Relaxed structures from a DFT study of the reaction GeH4(g) → GeH3* + H* (dissociative adsorption; GeH3 goes to the C atom and H to the Si atom) at an atom of a step's edge and the lower terrace's nearest (bare C and bare Si) on otherwise H-covered 4H-SiC(0001) with bilayer steps

They can include metastable forms and reference structures, such as a clean host or a free molecule. Learned potentials proposed many of the starting structures, and made any amorphous part.

A slab (C80GeH66Si80), relaxed in r2SCAN+rVV10 with the first 96 atoms held:
227
Lattice="12.2996 0 0 0 21.3035 0 0 0 22.5" pbc="T T F"
H 0 1.775 6
H 3.075 1.775 6
H 6.15 1.775 6
H 9.225 1.775 6
H 1.537 4.438 6
H 4.612 4.438 6
H 7.687 4.438 6
H 10.762 4.438 6
H 0 7.101 6
H 3.075 7.101 6
H 6.15 7.101 6
H 9.225 7.101 6
H 1.537 9.764 6
H 4.612 9.764 6
H 7.687 9.764 6
H 10.762 9.764 6
H 0 12.427 6
H 3.075 12.427 6
H 6.15 12.427 6
H 9.225 12.427 6
H 1.537 15.09 6
H 4.612 15.09 6
H 7.687 15.09 6
H 10.762 15.09 6
H 0 17.753 6
H 3.075 17.753 6
H 6.15 17.753 6
H 9.225 17.753 6
H 1.537 20.416 6
H 4.612 20.416 6
H 7.687 20.416 6
H 10.762 20.416 6
C 0 1.775 7.08
C 3.075 1.775 7.08
C 6.15 1.775 7.08
C 9.225 1.775 7.08
C 1.537 4.438 7.08
C 4.612 4.438 7.08
C 7.687 4.438 7.08
C 10.762 4.438 7.08
C 0 7.101 7.08
C 3.075 7.101 7.08
C 6.15 7.101 7.08
C 9.225 7.101 7.08
C 1.537 9.764 7.08
C 4.612 9.764 7.08
C 7.687 9.764 7.08
C 10.762 9.764 7.08
C 0 12.427 7.08
C 3.075 12.427 7.08
C 6.15 12.427 7.08
C 9.225 12.427 7.08
C 1.537 15.09 7.08
C 4.612 15.09 7.08
C 7.687 15.09 7.08
C 10.762 15.09 7.08
C 0 17.753 7.08
C 3.075 17.753 7.08
C 6.15 17.753 7.08
C 9.225 17.753 7.08
C 1.537 20.416 7.08
C 4.612 20.416 7.08
C 7.687 20.416 7.08
C 10.762 20.416 7.08
Si 0 0 7.707
Si 3.075 0 7.707
Si 6.15 0 7.707
Si 9.225 0 7.707
Si 1.537 2.663 7.707
Si 4.612 2.663 7.707
Si 7.687 2.663 7.707
Si 10.762 2.663 7.707
Si 0 5.326 7.707
Si 3.075 5.326 7.707
Si 6.15 5.326 7.707
Si 9.225 5.326 7.707
Si 1.537 7.989 7.707
Si 4.612 7.989 7.707
Si 7.687 7.989 7.707
Si 10.762 7.989 7.707
Si 0 10.652 7.707
Si 3.075 10.652 7.707
Si 6.15 10.652 7.707
Si 9.225 10.652 7.707
Si 1.537 13.315 7.707
Si 4.612 13.315 7.707
Si 7.687 13.315 7.707
Si 10.762 13.315 7.707
Si 0 15.978 7.707
Si 3.075 15.978 7.707
Si 6.15 15.978 7.707
Si 9.225 15.978 7.707
Si 1.537 18.641 7.707
Si 4.612 18.641 7.707
Si 7.687 18.641 7.707
Si 10.762 18.641 7.707
C 0.001 0.006 9.546
C 3.075 0.005 9.546
C 6.15 0.005 9.546
C 9.225 0.006 9.546
C 1.538 2.649 9.578
C 4.613 2.648 9.578
C 7.687 2.648 9.578
C 10.763 2.648 9.578
C 0.001 5.296 9.601
C 3.077 5.297 9.597
C 6.149 5.297 9.598
C 9.226 5.295 9.6
C 1.538 7.967 9.602
C 4.614 7.989 9.622
C 7.688 7.966 9.6
C 10.763 7.967 9.603
C 0.002 10.643 9.611
C 3.075 10.646 9.615
C 6.153 10.646 9.616
C 9.225 10.642 9.61
C 1.525 13.328 9.577
C 4.61 13.316 9.607
C 7.694 13.325 9.583
C 10.761 13.32 9.595
C 3.075 15.994 9.6
C 6.149 15.993 9.6
C 9.225 15.996 9.6
C 12.298 15.996 9.6
C 1.537 18.676 9.649
C 4.612 18.676 9.649
C 7.687 18.676 9.649
C 10.762 18.677 9.649
Si 0.001 1.755 10.172
Si 3.075 1.755 10.171
Si 6.15 1.755 10.171
Si 9.225 1.755 10.171
Si 1.539 4.4 10.228
Si 4.613 4.399 10.227
Si 7.687 4.4 10.228
Si 10.763 4.399 10.23
Si 0.001 7.065 10.234
Si 3.078 7.067 10.23
Si 6.149 7.066 10.231
Si 9.226 7.064 10.233
Si 1.54 9.742 10.248
Si 7.689 9.739 10.246
Si 10.764 9.743 10.245
Si -0.001 12.43 10.202
Si 3.049 12.434 10.19
Si 6.167 12.432 10.196
Si 9.224 12.428 10.204
Si 1.534 15.1 10.209
Si 4.612 15.1 10.217
Si 7.689 15.1 10.211
Si 10.762 15.1 10.214
Si -0.001 17.772 10.244
Si 3.075 17.771 10.244
Si 6.15 17.771 10.244
Si 9.225 17.772 10.244
Si 4.615 9.779 10.298
Si 1.538 20.495 10.257
Si 4.613 20.495 10.257
Si 7.687 20.495 10.257
Si 10.762 20.496 10.257
H 0.011 12.469 11.694
H 2.94 12.479 11.663
H 6.25 12.476 11.677
H 9.216 12.465 11.696
H 1.537 15.078 11.699
H 4.612 15.099 11.708
H 7.687 15.084 11.701
H 10.762 15.092 11.704
H 0 17.736 11.736
H 3.074 17.734 11.736
H 6.15 17.735 11.736
H 9.225 17.736 11.736
C 0.001 1.585 12.047
C 3.075 1.584 12.047
C 6.151 1.584 12.047
C 9.226 1.585 12.047
C 1.539 4.29 12.115
C 4.614 4.287 12.114
C 7.689 4.288 12.115
C 10.764 4.29 12.116
C 0.002 6.988 12.121
C 3.078 6.979 12.108
C 6.153 6.976 12.111
C 9.228 6.985 12.12
C 1.546 9.624 12.125
C 7.689 9.616 12.119
C 10.765 9.631 12.12
C 4.62 9.684 12.211
Si 1.538 0.517 12.346
Si 4.613 0.517 12.346
Si 7.688 0.516 12.346
Si 10.763 0.517 12.346
H 7.69 10.629 12.544
H 10.763 10.644 12.546
H 1.549 10.638 12.551
Si 0.002 3.36 12.718
Si 3.076 3.359 12.718
Si 6.151 3.359 12.718
Si 9.226 3.36 12.718
Si 1.541 6.081 12.731
Si 4.614 6.076 12.727
Si 7.69 6.077 12.731
Si 10.765 6.08 12.734
Si 3.078 8.742 12.759
Si 6.158 8.737 12.756
Si 0.003 8.764 12.754
Si 9.229 8.76 12.751
H 4.43 12.617 12.984
Ge 4.702 11.225 13.504
H 1.538 21.199 13.697
H 4.613 21.199 13.697
H 7.688 21.199 13.697
H 10.763 21.199 13.697
H 6.095 11.233 14.135
H 0.003 3.349 14.208
H 3.076 3.349 14.208
H 6.151 3.349 14.208
H 9.225 3.349 14.208
H 1.547 6.092 14.222
H 4.613 6.094 14.219
H 7.685 6.088 14.223
H 10.765 6.088 14.226
H 3.045 8.665 14.244
H 6.178 8.684 14.246
H 0 8.767 14.244
H 9.229 8.765 14.241
H 3.685 10.917 14.604

A slab (C80GeH66Si80), relaxed in r2SCAN+rVV10 with the first 96 atoms held:
227
Lattice="12.2996 0 0 0 21.3035 0 0 0 22.5" pbc="T T F"
H 0 1.775 6
H 3.075 1.775 6
H 6.15 1.775 6
H 9.225 1.775 6
H 1.537 4.438 6
H 4.612 4.438 6
H 7.687 4.438 6
H 10.762 4.438 6
H 0 7.101 6
H 3.075 7.101 6
H 6.15 7.101 6
H 9.225 7.101 6
H 1.537 9.764 6
H 4.612 9.764 6
H 7.687 9.764 6
H 10.762 9.764 6
H 0 12.427 6
H 3.075 12.427 6
H 6.15 12.427 6
H 9.225 12.427 6
H 1.537 15.09 6
H 4.612 15.09 6
H 7.687 15.09 6
H 10.762 15.09 6
H 0 17.753 6
H 3.075 17.753 6
H 6.15 17.753 6
H 9.225 17.753 6
H 1.537 20.416 6
H 4.612 20.416 6
H 7.687 20.416 6
H 10.762 20.416 6
C 0 1.775 7.08
C 3.075 1.775 7.08
C 6.15 1.775 7.08
C 9.225 1.775 7.08
C 1.537 4.438 7.08
C 4.612 4.438 7.08
C 7.687 4.438 7.08
C 10.762 4.438 7.08
C 0 7.101 7.08
C 3.075 7.101 7.08
C 6.15 7.101 7.08
C 9.225 7.101 7.08
C 1.537 9.764 7.08
C 4.612 9.764 7.08
C 7.687 9.764 7.08
C 10.762 9.764 7.08
C 0 12.427 7.08
C 3.075 12.427 7.08
C 6.15 12.427 7.08
C 9.225 12.427 7.08
C 1.537 15.09 7.08
C 4.612 15.09 7.08
C 7.687 15.09 7.08
C 10.762 15.09 7.08
C 0 17.753 7.08
C 3.075 17.753 7.08
C 6.15 17.753 7.08
C 9.225 17.753 7.08
C 1.537 20.416 7.08
C 4.612 20.416 7.08
C 7.687 20.416 7.08
C 10.762 20.416 7.08
Si 0 0 7.707
Si 3.075 0 7.707
Si 6.15 0 7.707
Si 9.225 0 7.707
Si 1.537 2.663 7.707
Si 4.612 2.663 7.707
Si 7.687 2.663 7.707
Si 10.762 2.663 7.707
Si 0 5.326 7.707
Si 3.075 5.326 7.707
Si 6.15 5.326 7.707
Si 9.225 5.326 7.707
Si 1.537 7.989 7.707
Si 4.612 7.989 7.707
Si 7.687 7.989 7.707
Si 10.762 7.989 7.707
Si 0 10.652 7.707
Si 3.075 10.652 7.707
Si 6.15 10.652 7.707
Si 9.225 10.652 7.707
Si 1.537 13.315 7.707
Si 4.612 13.315 7.707
Si 7.687 13.315 7.707
Si 10.762 13.315 7.707
Si 0 15.978 7.707
Si 3.075 15.978 7.707
Si 6.15 15.978 7.707
Si 9.225 15.978 7.707
Si 1.537 18.641 7.707
Si 4.612 18.641 7.707
Si 7.687 18.641 7.707
Si 10.762 18.641 7.707
C 0.001 0.006 9.546
C 3.075 0.005 9.546
C 6.15 0.005 9.546
C 9.225 0.006 9.546
C 1.538 2.649 9.578
C 4.613 2.647 9.578
C 7.687 2.648 9.578
C 10.763 2.648 9.578
C 0.001 5.296 9.601
C 3.077 5.297 9.597
C 6.149 5.297 9.598
C 9.226 5.295 9.6
C 1.538 7.968 9.602
C 4.614 7.989 9.622
C 7.689 7.965 9.6
C 10.763 7.967 9.603
C 0.002 10.643 9.611
C 3.075 10.646 9.615
C 6.153 10.647 9.616
C 9.225 10.643 9.61
C 1.525 13.328 9.577
C 4.61 13.317 9.606
C 7.694 13.326 9.584
C 10.761 13.32 9.595
C 3.074 15.994 9.6
C 6.149 15.993 9.6
C 9.225 15.996 9.6
C 12.298 15.996 9.6
C 1.537 18.676 9.649
C 4.612 18.676 9.649
C 7.687 18.676 9.649
C 10.762 18.677 9.649
Si 0.001 1.755 10.172
Si 3.075 1.755 10.171
Si 6.15 1.755 10.172
Si 9.225 1.755 10.172
Si 1.539 4.4 10.228
Si 4.613 4.398 10.227
Si 7.687 4.399 10.228
Si 10.763 4.399 10.23
Si 0.002 7.065 10.233
Si 3.078 7.067 10.23
Si 6.149 7.066 10.23
Si 9.226 7.064 10.233
Si 1.54 9.742 10.248
Si 7.689 9.739 10.245
Si 10.764 9.743 10.245
Si -0.001 12.43 10.202
Si 3.049 12.434 10.19
Si 6.166 12.433 10.196
Si 9.224 12.429 10.204
Si 1.534 15.1 10.209
Si 4.611 15.1 10.217
Si 7.689 15.101 10.211
Si 10.762 15.101 10.214
Si -0.001 17.772 10.245
Si 3.075 17.771 10.245
Si 6.15 17.771 10.245
Si 9.225 17.772 10.245
Si 4.615 9.779 10.298
Si 1.538 20.495 10.257
Si 4.613 20.495 10.257
Si 7.688 20.495 10.257
Si 10.762 20.496 10.257
H 0.011 12.469 11.694
H 2.939 12.481 11.663
H 6.244 12.477 11.678
H 9.216 12.465 11.696
H 1.537 15.079 11.7
H 4.612 15.099 11.708
H 7.687 15.085 11.702
H 10.762 15.093 11.704
H 0 17.736 11.736
H 3.074 17.734 11.736
H 6.15 17.735 11.736
H 9.225 17.736 11.736
C 0.001 1.585 12.047
C 3.075 1.584 12.047
C 6.151 1.584 12.047
C 9.226 1.585 12.047
C 1.539 4.29 12.115
C 4.614 4.287 12.114
C 7.689 4.288 12.115
C 10.764 4.29 12.116
C 0.002 6.988 12.121
C 3.078 6.98 12.108
C 6.153 6.975 12.111
C 9.228 6.985 12.12
C 1.547 9.625 12.125
C 7.69 9.617 12.118
C 10.765 9.631 12.12
C 4.62 9.686 12.211
Si 1.538 0.516 12.346
Si 4.613 0.516 12.346
Si 7.688 0.516 12.346
Si 10.763 0.517 12.346
H 1.548 10.639 12.55
H 7.691 10.63 12.542
H 10.763 10.645 12.546
Si 0.002 3.36 12.718
Si 3.076 3.359 12.718
Si 6.151 3.359 12.718
Si 9.227 3.359 12.718
Si 1.541 6.081 12.731
Si 4.614 6.076 12.727
Si 7.691 6.077 12.731
Si 10.765 6.08 12.734
Si 3.078 8.743 12.758
Si 6.159 8.738 12.754
Si 0.003 8.764 12.753
Si 9.229 8.76 12.75
H 4.404 12.614 13.008
Ge 4.713 11.223 13.511
H 1.538 21.199 13.697
H 4.613 21.199 13.697
H 7.688 21.199 13.697
H 10.763 21.199 13.697
H 6.121 11.25 14.105
H 0.003 3.349 14.208
H 3.076 3.349 14.208
H 6.151 3.349 14.208
H 9.226 3.349 14.208
H 1.547 6.092 14.222
H 4.613 6.094 14.218
H 7.686 6.088 14.222
H 10.765 6.088 14.225
H 3.044 8.667 14.244
H 6.18 8.686 14.244
H 0 8.768 14.243
H 9.229 8.766 14.24
H 3.732 10.887 14.634

A slab (C80GeH66Si80), relaxed in r2SCAN+rVV10 with the first 96 atoms held:
227
Lattice="12.2996 0 0 0 21.3035 0 0 0 22.5" pbc="T T F"
H 0 1.775 6
H 3.075 1.775 6
H 6.15 1.775 6
H 9.225 1.775 6
H 1.537 4.438 6
H 4.612 4.438 6
H 7.687 4.438 6
H 10.762 4.438 6
H 0 7.101 6
H 3.075 7.101 6
H 6.15 7.101 6
H 9.225 7.101 6
H 1.537 9.764 6
H 4.612 9.764 6
H 7.687 9.764 6
H 10.762 9.764 6
H 0 12.427 6
H 3.075 12.427 6
H 6.15 12.427 6
H 9.225 12.427 6
H 1.537 15.09 6
H 4.612 15.09 6
H 7.687 15.09 6
H 10.762 15.09 6
H 0 17.753 6
H 3.075 17.753 6
H 6.15 17.753 6
H 9.225 17.753 6
H 1.537 20.416 6
H 4.612 20.416 6
H 7.687 20.416 6
H 10.762 20.416 6
C 0 1.775 7.08
C 3.075 1.775 7.08
C 6.15 1.775 7.08
C 9.225 1.775 7.08
C 1.537 4.438 7.08
C 4.612 4.438 7.08
C 7.687 4.438 7.08
C 10.762 4.438 7.08
C 0 7.101 7.08
C 3.075 7.101 7.08
C 6.15 7.101 7.08
C 9.225 7.101 7.08
C 1.537 9.764 7.08
C 4.612 9.764 7.08
C 7.687 9.764 7.08
C 10.762 9.764 7.08
C 0 12.427 7.08
C 3.075 12.427 7.08
C 6.15 12.427 7.08
C 9.225 12.427 7.08
C 1.537 15.09 7.08
C 4.612 15.09 7.08
C 7.687 15.09 7.08
C 10.762 15.09 7.08
C 0 17.753 7.08
C 3.075 17.753 7.08
C 6.15 17.753 7.08
C 9.225 17.753 7.08
C 1.537 20.416 7.08
C 4.612 20.416 7.08
C 7.687 20.416 7.08
C 10.762 20.416 7.08
Si 0 0 7.707
Si 3.075 0 7.707
Si 6.15 0 7.707
Si 9.225 0 7.707
Si 1.537 2.663 7.707
Si 4.612 2.663 7.707
Si 7.687 2.663 7.707
Si 10.762 2.663 7.707
Si 0 5.326 7.707
Si 3.075 5.326 7.707
Si 6.15 5.326 7.707
Si 9.225 5.326 7.707
Si 1.537 7.989 7.707
Si 4.612 7.989 7.707
Si 7.687 7.989 7.707
Si 10.762 7.989 7.707
Si 0 10.652 7.707
Si 3.075 10.652 7.707
Si 6.15 10.652 7.707
Si 9.225 10.652 7.707
Si 1.537 13.315 7.707
Si 4.612 13.315 7.707
Si 7.687 13.315 7.707
Si 10.762 13.315 7.707
Si 0 15.978 7.707
Si 3.075 15.978 7.707
Si 6.15 15.978 7.707
Si 9.225 15.978 7.707
Si 1.537 18.641 7.707
Si 4.612 18.641 7.707
Si 7.687 18.641 7.707
Si 10.762 18.641 7.707
C 0 0.007 9.546
C 3.075 0.007 9.546
C 6.15 0.007 9.546
C 9.225 0.007 9.546
C 1.537 2.651 9.578
C 4.612 2.651 9.579
C 7.687 2.651 9.579
C 10.762 2.65 9.578
C -0.001 5.298 9.601
C 3.074 5.299 9.602
C 6.15 5.299 9.602
C 9.224 5.298 9.601
C 1.536 7.968 9.604
C 4.613 7.964 9.597
C 7.687 7.97 9.604
C 10.762 7.969 9.603
C 0 10.645 9.609
C 3.072 10.632 9.602
C 6.151 10.647 9.606
C 9.224 10.645 9.609
C 1.537 13.32 9.606
C 4.619 13.322 9.603
C 7.689 13.322 9.594
C 10.763 13.321 9.595
C 0.002 15.994 9.6
C 3.076 15.994 9.601
C 6.151 15.995 9.6
C 9.225 15.995 9.6
C 1.538 18.677 9.65
C 4.613 18.677 9.65
C 7.688 18.677 9.649
C 10.763 18.677 9.649
Si 0 1.757 10.172
Si 3.075 1.758 10.172
Si 6.15 1.758 10.172
Si 9.224 1.757 10.172
Si 1.537 4.402 10.23
Si 4.612 4.403 10.231
Si 7.687 4.402 10.231
Si 10.762 4.402 10.23
Si 3.074 7.069 10.237
Si 6.15 7.069 10.238
Si 9.224 7.068 10.234
Si 12.298 7.067 10.235
Si 1.534 9.741 10.247
Si 7.686 9.746 10.245
Si 10.761 9.745 10.244
Si 4.613 9.754 10.237
Si 3.083 12.413 10.189
Si 6.157 12.426 10.214
Si 9.225 12.43 10.206
Si 12.297 12.427 10.212
Si 1.539 15.103 10.22
Si 4.614 15.105 10.219
Si 7.688 15.1 10.214
Si 10.763 15.101 10.214
Si 0 17.772 10.245
Si 3.075 17.773 10.245
Si 6.15 17.772 10.245
Si 9.225 17.772 10.245
Si 1.538 20.498 10.258
Si 4.612 20.498 10.258
Si 7.687 20.498 10.258
Si 10.762 20.497 10.258
H 6.165 12.454 11.702
H 9.225 12.465 11.698
H 12.291 12.462 11.703
H 1.54 15.098 11.71
H 4.615 15.104 11.708
H 7.686 15.091 11.704
H 10.763 15.092 11.704
H 0 17.735 11.736
H 3.075 17.735 11.736
H 6.15 17.735 11.736
H 9.225 17.736 11.736
C -0.001 1.589 12.048
C 3.075 1.591 12.048
C 6.149 1.591 12.048
C 9.224 1.589 12.048
C 1.535 4.295 12.118
C 4.611 4.299 12.119
C 7.687 4.296 12.118
C 10.761 4.296 12.117
C 3.068 6.993 12.124
C 6.153 6.996 12.127
C 9.224 6.996 12.122
C 12.297 6.996 12.122
C 4.605 9.524 12.066
C 1.529 9.645 12.122
C 7.689 9.646 12.121
C 10.759 9.639 12.119
Si 1.537 0.522 12.347
Si 4.612 0.522 12.348
Si 7.687 0.522 12.347
Si 10.762 0.521 12.347
H 1.531 10.663 12.539
H 7.695 10.662 12.541
H 10.759 10.654 12.541
Si 3.074 3.367 12.72
Si 6.149 3.367 12.72
Si 9.224 3.365 12.72
Si 12.298 3.365 12.72
Si 1.532 6.086 12.737
Si 4.611 6.094 12.738
Si 7.69 6.088 12.738
Si 10.761 6.088 12.735
Si 3.063 8.785 12.76
Si 6.153 8.79 12.761
Si 9.223 8.773 12.751
Si 12.295 8.774 12.752
H 3.949 13.125 13.339
H 1.537 21.205 13.699
H 4.612 21.205 13.699
H 7.686 21.205 13.699
H 10.762 21.204 13.699
H 3.074 3.354 14.21
H 6.149 3.354 14.21
H 9.225 3.352 14.21
H 12.298 3.352 14.21
H 1.53 6.093 14.229
H 4.609 6.099 14.229
H 7.693 6.093 14.229
H 10.76 6.095 14.226
H 3.072 8.77 14.248
H 9.223 8.775 14.242
H 12.295 8.775 14.243
H 5.824 11.749 14.206
H 6.14 8.789 14.25
Ge 4.476 12.369 14.55
H 3.496 11.265 14.919
H 4.642 13.318 15.728
